Relaxed crystal structures

Cu4TaO4 (R-3m), relaxed in r2SCAN:
{"group": "R-3m", "cell": {"a": 3.627, "c": 26.959}, "sites": [["Cu", "6c", 0, 0, 0.1459], ["Cu", "6c", 0, 0, 0.2396], ["Ta", "3a", 0, 0, 0], ["O", "6c", 0, 0, 0.075], ["O", "6c", 0, 0, 0.3165]]}

Cu4TaO4 (P2/c), relaxed in r2SCAN:
{"group": "P2/c", "cell": {"a": 3.876, "b": 15.628, "c": 3.82, "beta": 88.7}, "sites": [["Ta", "2e", 0, 0.0874, 0.25], ["O", "2e", 0, 0.9463, 0.25], ["O", "2f", 0.5, 0.0861, 0.25], ["O", "2e", 0, 0.2093, 0.25], ["Cu", "4g", 0.2424, 0.2913, 0.4848], ["O", "2f", 0.5, 0.6375, 0.25], ["Cu", "4g", 0.7794, 0.4465, 0.5026]]}

Cu4TaO4 (P21/c), relaxed in r2SCAN:
{"group": "P2_1/c", "cell": {"a": 13.586, "b": 6.442, "c": 5.181, "beta": 88.67}, "sites": [["Cu", "4e", 0.0046, 0.1315, 0.2724], ["O", "4e", 0.1417, 0.1568, 0.2439], ["O", "4e", 0.1308, 0.5952, 0.1889], ["Ta", "4e", 0.231, 0.0909, 0.5458], ["Cu", "4e", 0.1332, 0.6167, 0.5995], ["O", "4e", 0.2956, 0.1579, 0.8705], ["O", "4e", 0.3212, 0.5914, 0.917], ["Cu", "4e", 0.4236, 0.0763, 0.97], ["Cu", "4e", 0.4475, 0.7005, 0.8373]]}

Cu4TaO4 (P2), relaxed in r2SCAN:
{"group": "P2", "cell": {"a": 3.873, "b": 61.621, "c": 3.877, "beta": 90.2}, "sites": [["O", "1a", 0, 0, 0], ["Ta", "1a", 0, 0.0309, 0], ["O", "1c", 0.5, 0.0314, 0], ["O", "1b", 0, 0.0389, 0.5], ["O", "1a", 0, 0.0665, 0], ["Ta", "1b", 0, 0.0744, 0.5], ["O", "1d", 0.5, 0.0737, 0.5], ["O", "1b", 0, 0.1053, 0.5], ["Ta", "1b", 0, 0.1361, 0.5], ["O", "1d", 0.5, 0.1368, 0.5], ["O", "1a", 0, 0.1441, 0], ["O", "1b", 0, 0.1716, 0.5], ["Ta", "1a", 0, 0.1796, 0], ["O", "1c", 0.5, 0.1789, 0], ["O", "1a", 0, 0.2104, 0], ["Ta", "1a", 0, 0.2412, 0], ["O", "1c", 0.5, 0.242, 0], ["O", "1b", 0, 0.2492, 0.5], ["O", "1a", 0, 0.2768, 0], ["Ta", "1b", 0, 0.2848, 0.5], ["O", "1d", 0.5, 0.2841, 0.5], ["O", "1b", 0, 0.3156, 0.5], ["Ta", "1b", 0, 0.3464, 0.5], ["O", "1d", 0.5, 0.3472, 0.5], ["O", "1a", 0, 0.3544, 0], ["O", "1b", 0, 0.382, 0.5], ["Ta", "1a", 0, 0.3899, 0], ["O", "1c", 0.5, 0.3895, 0], ["O", "1a", 0, 0.4209, 0], ["Cu", "2e", 0.2433, 0.4418, 0.2339], ["O", "1d", 0.5, 0.4605, 0.5], ["Cu", "2e", 0.2494, 0.4803, 0.7502], ["O", "1a", 0, 0.5003, 0], ["Cu", "2e", 0.2499, 0.5202, 0.2498], ["O", "1d", 0.5, 0.5401, 0.5], ["Cu", "2e", 0.2501, 0.56, 0.7499], ["O", "1a", 0, 0.5798, 0], ["Cu", "2e", 0.2502, 0.5997, 0.2502], ["O", "1d", 0.5, 0.6196, 0.5], ["Cu", "2e", 0.2515, 0.6396, 0.7484], ["O", "1a", 0, 0.6588, 0], ["Cu", "2e", 0.2685, 0.6794, 0.2681], ["Cu", "2e", 0.2521, 0.7054, 0.7476], ["Cu", "2e", 0.25, 0.7304, 0.25], ["Cu", "2e", 0.2479, 0.7553, 0.7524], ["Cu", "2e", 0.2315, 0.7814, 0.2319], ["O", "1d", 0.5, 0.8019, 0.5], ["Cu", "2e", 0.2484, 0.8211, 0.7516], ["O", "1a", 0, 0.8411, 0], ["Cu", "2e", 0.2498, 0.861, 0.2498], ["O", "1d", 0.5, 0.8809, 0.5], ["Cu", "2e", 0.2498, 0.9007, 0.7503], ["O", "1a", 0, 0.9206, 0], ["Cu", "2e", 0.2494, 0.9406, 0.2498], ["O", "1d", 0.5, 0.9605, 0.5], ["Cu", "2e", 0.2429, 0.9792, 0.7662]]}

Cu4TaO4 (P2/c), relaxed in r2SCAN:
{"group": "P2/n", "cell": {"a": 3.872, "b": 61.722, "c": 3.868, "beta": 90.14}, "sites": [["Cu", "2a", 0, 0, 0], ["O", "2e", 0.25, 0.0198, 0.25], ["Ta", "2e", 0.25, 0.0507, 0.25], ["O", "2f", 0.75, 0.0512, 0.25], ["O", "2f", 0.25, 0.0587, 0.75], ["O", "2e", 0.25, 0.0863, 0.25], ["Ta", "2f", 0.25, 0.0943, 0.75], ["O", "2e", 0.75, 0.0938, 0.75], ["O", "2f", 0.25, 0.1252, 0.75], ["Cu", "4g", 0.5, 0.1449, 0.5], ["O", "2f", 0.75, 0.1646, 0.25], ["Ta", "2f", 0.75, 0.1956, 0.25], ["O", "2e", 0.25, 0.196, 0.25], ["O", "2e", 0.75, 0.2036, 0.75], ["O", "2f", 0.75, 0.2311, 0.25], ["Ta", "2e", 0.75, 0.2391, 0.75], ["O", "2f", 0.25, 0.2387, 0.75], ["O", "2e", 0.75, 0.27, 0.75], ["Cu", "4g", 0.9933, 0.2909, 0.9841], ["O", "2e", 0.25, 0.3096, 0.25], ["Cu", "4g", 0.5005, 0.3295, -0.0001], ["O", "2e", 0.75, 0.3494, 0.75], ["Cu", "4g", 0, 0.3693, 0], ["O", "2e", 0.25, 0.3892, 0.25], ["Cu", "4g", 0.4986, 0.4092, 0.0014], ["O", "2e", 0.75, 0.4284, 0.75], ["Cu", "4g", 0.0179, 0.449, 0.0184], ["Cu", "4g", 0.4976, 0.475, 0.0021], ["Cu", "2c", 0, 0.5, 0]]}

Cu4TaO4 (P1), relaxed in r2SCAN:
{"group": "P1", "cell": {"a": 3.89, "b": 3.918, "c": 57.743, "alpha": 90.03, "beta": 90.04, "gamma": 90.07}, "sites": [["Cu", "1a", 0, 0, 0], ["Cu", "1a", 0.0001, 0.001, 0.0527], ["Cu", "1a", 0.0004, 0.4983, 0.079], ["Cu", "1a", 0.0013, 0.5002, 0.0264], ["Cu", "1a", 0.0011, 0.5011, 0.3309], ["Cu", "1a", 0.0023, 0.0013, 0.1929], ["Cu", "1a", 0.0026, 0.0022, 0.2848], ["Cu", "1a", 0.0028, 0.5005, 0.9736], ["Cu", "1a", 0.0031, 0.5021, 0.2389], ["Cu", "1a", 0.0039, 0.497, 0.8681], ["Cu", "1a", 0.0099, 0.5065, 0.9209], ["Cu", "1a", 0.0142, 0.5134, 0.1468], ["Cu", "1a", 0.0293, 0.9709, 0.1068], ["Cu", "1a", 0.4744, 0.5289, 0.1068], ["Cu", "1a", 0.4897, 0.9878, 0.1468], ["Cu", "1a", 0.4899, 0.9903, 0.9209], ["Cu", "1a", 0.4949, 0.9996, 0.868], ["Cu", "1a", 0.4981, 0.9971, 0.9736], ["Cu", "1a", 0.4988, 0.491, 0.3765], ["Cu", "1a", 0.5014, 0.498, 0], ["Cu", "1a", 0.5007, 0.9982, 0.0264], ["Cu", "1a", 0.5024, 0.0012, 0.2389], ["Cu", "1a", 0.5024, 0.4979, 0.0527], ["Cu", "1a", 0.5023, 0.5011, 0.1929], ["Cu", "1a", 0.5027, 0.001, 0.079], ["Cu", "1a", 0.5033, 0.5012, 0.2848], ["Cu", "1a", 0.5048, 0.0031, 0.3309], ["Cu", "1a", 0.5056, 0.4948, 0.9472], ["Cu", "1a", 0.5134, 0.4871, 0.8947], ["Cu", "1a", 0.9858, 0.0093, 0.8947], ["Cu", "1a", 0.9948, 0.0024, 0.9472], ["Cu", "1a", 0.9983, 0.0064, 0.3766], ["Ta", "1a", 0.2461, 0.7071, 0.4318], ["Ta", "1a", 0.2475, 0.8065, 0.589], ["Ta", "1a", 0.2482, 0.8077, 0.6546], ["Ta", "1a", 0.2502, 0.7107, 0.8118], ["Ta", "1a", 0.747, 0.7173, 0.5432], ["Ta", "1a", 0.7469, 0.7931, 0.4776], ["Ta", "1a", 0.7486, 0.7191, 0.7004], ["Ta", "1a", 0.7495, 0.7958, 0.766], ["O", "1a", 0.2408, 0.7409, 0.3988], ["O", "1a", 0.2467, 0.7554, 0.4694], ["O", "1a", 0.247, 0.756, 0.5514], ["O", "1a", 0.2483, 0.2352, 0.4319], ["O", "1a", 0.2483, 0.2384, 0.8114], ["O", "1a", 0.2475, 0.2752, 0.5883], ["O", "1a", 0.2483, 0.2761, 0.6551], ["O", "1a", 0.2477, 0.7715, 0.6217], ["O", "1a", 0.2485, 0.7575, 0.6921], ["O", "1a", 0.2496, 0.7579, 0.7741], ["O", "1a", 0.2519, 0.7509, 0.1692], ["O", "1a", 0.2533, 0.7441, 0.8446], ["O", "1a", 0.2526, 0.7514, 0.2158], ["O", "1a", 0.253, 0.7518, 0.2618], ["O", "1a", 0.2529, 0.7516, 0.3074], ["O", "1a", 0.2526, 0.7529, 0.3524], ["O", "1a", 0.7468, 0.2492, 0.5437], ["O", "1a", 0.7471, 0.2618, 0.4768], ["O", "1a", 0.7468, 0.7428, 0.44], ["O", "1a", 0.7468, 0.7558, 0.5104], ["O", "1a", 0.7474, 0.7684, 0.5807], ["O", "1a", 0.7485, 0.2507, 0.6997], ["O", "1a", 0.7483, 0.7695, 0.6628], ["O", "1a", 0.7492, 0.7573, 0.7331], ["O", "1a", 0.7496, 0.2642, 0.7665], ["O", "1a", 0.7496, 0.746, 0.8035], ["O", "1a", 0.752, 0.2501, 0.1261], ["O", "1a", 0.752, 0.251, 0.1709], ["O", "1a", 0.7526, 0.2515, 0.2162], ["O", "1a", 0.753, 0.2518, 0.2619], ["O", "1a", 0.753, 0.2517, 0.308], ["O", "1a", 0.7529, 0.2522, 0.3553]]}

Cu4TaO4 (P1), relaxed in r2SCAN:
{"group": "P1", "cell": {"a": 3.905, "b": 61.299, "c": 3.875, "alpha": 90.01, "beta": 90.21, "gamma": 89.87}, "sites": [["O", "1a", 0.995, 0, 0], ["Ta", "1a", 0.9647, 0.031, 0.0031], ["O", "1a", 0.4892, 0.0314, 0.0047], ["O", "1a", 0.9967, 0.039, 0.5037], ["O", "1a", 0.0045, 0.0666, 0.0035], ["Ta", "1a", 0.0394, 0.0745, 0.5036], ["O", "1a", 0.5111, 0.0738, 0.5038], ["O", "1a", 0.0038, 0.1054, 0.5032], ["Ta", "1a", 0.9679, 0.1363, 0.503], ["O", "1a", 0.4965, 0.1369, 0.5027], ["O", "1a", 1.0033, 0.1442, 0.003], ["O", "1a", 0.0126, 0.1718, 0.5031], ["Ta", "1a", 0.048, 0.1797, 0.0032], ["O", "1a", 0.5194, 0.1791, 0.0034], ["O", "1a", 0.0121, 0.2106, 0.003], ["Ta", "1a", 0.9761, 0.2415, 0.0028], ["O", "1a", 0.5047, 0.2421, 0.0024], ["O", "1a", 1.0115, 0.2494, 0.5028], ["O", "1a", 0.0209, 0.277, 0.0029], ["Ta", "1a", 0.0563, 0.2849, 0.5029], ["O", "1a", 0.5277, 0.2843, 0.5033], ["O", "1a", 0.0204, 0.3158, 0.5026], ["Ta", "1a", 0.9849, 0.3467, 0.5027], ["O", "1a", 0.5132, 0.3474, 0.5024], ["O", "1a", 1.0198, 0.3546, 0.0026], ["O", "1a", 0.0278, 0.3822, 0.5031], ["Ta", "1a", 0.0599, 0.3901, 0.0025], ["O", "1a", 0.5352, 0.3898, 0.0049], ["O", "1a", 0.0295, 0.4212, -0.0011], ["Cu", "1a", 0.2643, 0.4422, 0.2388], ["Cu", "1a", 0.7786, 0.442, 0.7715], ["O", "1a", 0.5182, 0.4608, 0.5102], ["Cu", "1a", 0.2678, 0.4806, 0.7617], ["Cu", "1a", 0.7692, 0.4806, 0.2613], ["O", "1a", 0.0185, 0.5005, 0.0121], ["Cu", "1a", 0.2678, 0.5205, 0.2619], ["Cu", "1a", 0.7681, 0.5205, 0.7623], ["O", "1a", 0.5174, 0.5404, 0.512], ["Cu", "1a", 0.267, 0.5602, 0.7621], ["Cu", "1a", 0.7668, 0.5603, 0.2623], ["O", "1a", 0.0164, 0.5801, 0.0124], ["Cu", "1a", 0.2661, 0.6, 0.2624], ["Cu", "1a", 0.7658, 0.6, 0.762], ["O", "1a", 0.5155, 0.6199, 0.512], ["Cu", "1a", 0.2667, 0.6399, 0.7604], ["Cu", "1a", 0.7631, 0.6399, 0.2638], ["O", "1a", 0.0143, 0.6591, 0.0123], ["Cu", "1a", 0.283, 0.6796, 0.2808], ["Cu", "1a", 0.7444, 0.6795, 0.7435], ["Cu", "1a", 0.2652, 0.7056, 0.7602], ["Cu", "1a", 0.7604, 0.7056, 0.2643], ["Cu", "1a", 0.2619, 0.7305, 0.2623], ["Cu", "1a", 0.762, 0.7305, 0.7623], ["Cu", "1a", 0.2588, 0.7554, 0.7644], ["Cu", "1a", 0.7635, 0.7554, 0.2603], ["Cu", "1a", 0.2409, 0.7815, 0.2438], ["Cu", "1a", 0.7796, 0.7815, 0.781], ["O", "1a", 0.5096, 0.802, 0.5124], ["Cu", "1a", 0.2575, 0.8211, 0.7644], ["Cu", "1a", 0.761, 0.8211, 0.261], ["O", "1a", 0.0088, 0.8411, 0.013], ["Cu", "1a", 0.2581, 0.861, 0.2627], ["Cu", "1a", 0.7584, 0.861, 0.7631], ["O", "1a", 0.5077, 0.881, 0.5128], ["Cu", "1a", 0.2568, 0.9008, 0.7632], ["Cu", "1a", 0.7573, 0.9008, 0.2627], ["O", "1a", 0.0064, 0.9206, 0.013], ["Cu", "1a", 0.2556, 0.9406, 0.2622], ["Cu", "1a", 0.757, 0.9406, 0.7626], ["O", "1a", 0.5066, 0.9606, 0.5113], ["Cu", "1a", 0.2457, 0.9792, 0.7727], ["Cu", "1a", 0.7609, 0.979, 0.2399]]}

Cu4TaO4 (C2221), relaxed in r2SCAN:
{"group": "C222_1", "cell": {"a": 3.854, "b": 30.778, "c": 7.721}, "sites": [["Cu", "8c", 0.2161, 0.1061, 0.1074], ["Cu", "8c", 0.2233, 0.4564, 0.3592], ["Cu", "8c", 0.2306, 0.0366, 0.3839], ["Cu", "8c", 0.2328, 0.4019, 0.1409], ["Ta", "8c", 0.0334, 0.2059, 0.5008], ["O", "4a", 0.0654, 0, 0], ["O", "4b", 0, 0.2051, 0.25], ["O", "4b", 0, 0.5733, 0.25], ["O", "4b", 0, 0.7919, 0.25], ["O", "8c", 0.023, 0.2774, 0.4996], ["O", "8c", 0.0682, 0.1442, 0.5088]]}
